Relaxed structures: Pd5In3 with Zn on 6 of 20 Pd sites and Ga on 2 of 12 In sites

The cell and atoms relaxed within their starting symmetry. The learned potential PET-MAD chose the sites of any additives.

The crystal (Ga2In10Pd14Zn6), relaxed in r2SCAN:
32
Lattice="7.1538 0.2364 -0.1415 -1.7187 6.9822 0.1113 -2.9604 -3.4866 10.5421" pbc="T T T"
In 4.985 1.845 0.06
Pd 2.881 3.494 0.414
In 2.252 0.889 1.311
Pd 0.184 2.746 1.264
In 5.189 4.795 1.283
Pd 2.85 6.298 1.275
Zn -0.657 0.513 2.412
Zn 1.72 4.374 2.649
Zn 3.849 2.742 2.733
Pd 1.298 -0.979 3.148
In 3.833 -0.025 3.814
Pd 1.652 1.904 3.906
In -0.67 3.3 3.88
Pd 4.067 5.068 3.936
In -0.351 0.241 5.193
Pd 4.485 2.339 5.195
Ga 2.394 3.806 5.492
Zn 1.962 -1.606 5.592
Pd 4.675 -0.9 6.422
In 2.492 0.963 6.486
Pd 0.189 2.786 6.489
Ga -2.038 4.253 6.631
Zn -1.713 1.221 7.643
Pd 0.539 -0.572 7.707
Pd 3.407 3.15 7.857
Zn 2.916 -2.249 7.971
Pd 3.184 0.244 8.988
Pd -1.107 3.717 8.977
In 0.877 1.875 9.1
In -1.639 -1.451 9.176
In -2.316 1.73 10.442
Pd -4.638 3.437 10.603
